Relaxed structures from a DFT study of the aqueous cleavage of the Si-C bond of Si(CH2SiH3)2(OH)-CH2SiH3 (a cluster model of SiC or SiCO) by water; 3 further explicit waters

They can include metastable forms and fragments. Learned potentials proposed many of the starting structures.

The reactants' complex (3 C, 24 H, 5 O and 4 Si atoms, singlet), relaxed in B3LYP-D4 in a continuum of water:
36
pbc="F F F"
O -1.314 -0.582 -0.294
Si 0.122 -0.61 0.559
C 1.019 -2.137 -0.027
Si 0.047 -3.734 -0.055
C 1.11 0.93 0.174
Si 2.781 1.101 0.993
C -0.237 -0.719 2.392
Si -1.06 0.749 3.203
O 0.261 1.287 -3.558
O -0.87 3.152 -1.899
O -1.138 -0.989 -2.985
O -2.678 1.711 -0.454
H -0.676 -1.825 -3.147
H 1.401 -1.952 -1.047
H 1.901 -2.284 0.621
H -0.591 -4.002 1.261
H -1.025 -3.694 -1.083
H 0.929 -4.891 -0.37
H 1.262 0.969 -0.919
H 0.509 1.817 0.442
H 2.66 1.074 2.475
H 3.436 2.383 0.617
H 3.688 -0.006 0.592
H 0.717 -0.902 2.919
H -0.869 -1.607 2.567
H -2.363 1.062 2.558
H -0.207 1.962 3.108
H -1.322 0.492 4.645
H -1.844 0.262 -0.297
H 1.184 1.135 -3.303
H -0.173 3.445 -1.291
H -1.216 -0.924 -2.001
H -2.037 2.286 -0.95
H -0.429 2.487 -2.487
H -2.78 2.13 0.414
H -0.198 0.427 -3.377

The products' complex (3 C, 24 H, 5 O and 4 Si atoms, singlet), relaxed in B3LYP-D4 in a continuum of water:
36
pbc="F F F"
O 0.825 -1.149 -0.01
Si 0.996 0.513 -0.132
C 0.821 1.106 1.619
Si 2.07 0.496 2.871
C 2.631 0.919 -0.912
Si 3.118 2.725 -0.988
C -2.392 -2.085 -1.503
Si -1.506 -1.646 -3.088
O -0.159 1.148 -1.114
O -2.681 1.295 -0.188
O -0.882 -2.206 1.866
O -2.76 -0.229 2.07
H -1.306 -2.988 1.481
H -0.187 0.828 1.977
H 0.86 2.21 1.611
H 3.452 0.861 2.464
H 1.817 1.095 4.208
H 2.012 -0.982 3.016
H 2.629 0.522 -1.943
H 3.422 0.377 -0.363
H 4.464 2.889 -1.597
H 2.15 3.507 -1.801
H 3.158 3.321 0.374
H -2.119 -3.102 -1.177
H -3.484 -2.049 -1.648
H -0.029 -1.708 -2.914
H -1.865 -2.597 -4.176
H -1.859 -0.279 -3.55
H -1.098 1.18 -0.789
H -2.124 -1.381 -0.703
H -3.3 0.881 -0.807
H -2.726 0.735 0.631
H 0.9 -1.677 -0.819
H -0.26 -1.886 1.171
H -2.077 -0.945 2.021
H -2.51 0.304 2.84

An intermediate (3 C, 24 H, 5 O and 4 Si atoms, singlet), relaxed in B3LYP-D4 in a continuum of water:
36
pbc="F F F"
O -0.359 0.971 -0.316
Si -0.036 -0.091 -1.412
C -1.244 -1.444 -1.72
Si -2.824 -0.936 -2.613
C 1.109 0.32 -2.795
Si 2.732 1.166 -2.37
C 0.253 -1.908 1.881
Si 1.717 -1.414 0.86
O -2.499 0.89 1.263
O 0.983 1.566 3.647
O -1.644 0.572 3.833
O 1.04 2.734 1.102
H -1.595 -0.379 4.014
H -1.539 -1.878 -0.749
H -0.751 -2.232 -2.314
H -3.593 0.028 -1.787
H -3.664 -2.133 -2.864
H -2.501 -0.295 -3.913
H 0.54 0.989 -3.47
H 1.318 -0.604 -3.362
H 3.515 1.413 -3.606
H 2.486 2.463 -1.691
H 3.533 0.303 -1.464
H -0.17 -2.855 1.512
H 0.564 -2.046 2.929
H 2.336 -0.126 1.223
H 1.242 -1.221 -0.585
H 2.739 -2.476 0.708
H -1.709 0.897 0.652
H 0.069 1.211 3.715
H 1.025 1.974 2.752
H -1.976 0.635 2.9
H 0.558 2.082 0.521
H -0.524 -1.131 1.848
H 1.932 2.786 0.73
H -3.061 0.17 0.939

A reactant or product on its own (2 C, 12 H, 2 O and 3 Si atoms, singlet), relaxed in B3LYP-D4 in a continuum of water:
19
pbc="F F F"
O 1.042 0.688 -1.441
Si 0.174 0.685 -0.023
O -0.457 2.194 0.269
C -1.299 -0.437 -0.143
Si -2.677 0.09 -1.296
C 1.397 0.197 1.283
Si 2.292 -1.432 1.056
H 0.579 0.899 -2.266
H 0.158 2.925 0.436
H -0.941 -1.431 -0.462
H -1.728 -0.563 0.868
H -3.661 -1.008 -1.486
H -3.403 1.269 -0.76
H -2.137 0.452 -2.635
H 2.158 0.995 1.364
H 0.865 0.164 2.25
H 3.185 -1.392 -0.131
H 1.329 -2.549 0.87
H 3.127 -1.745 2.246
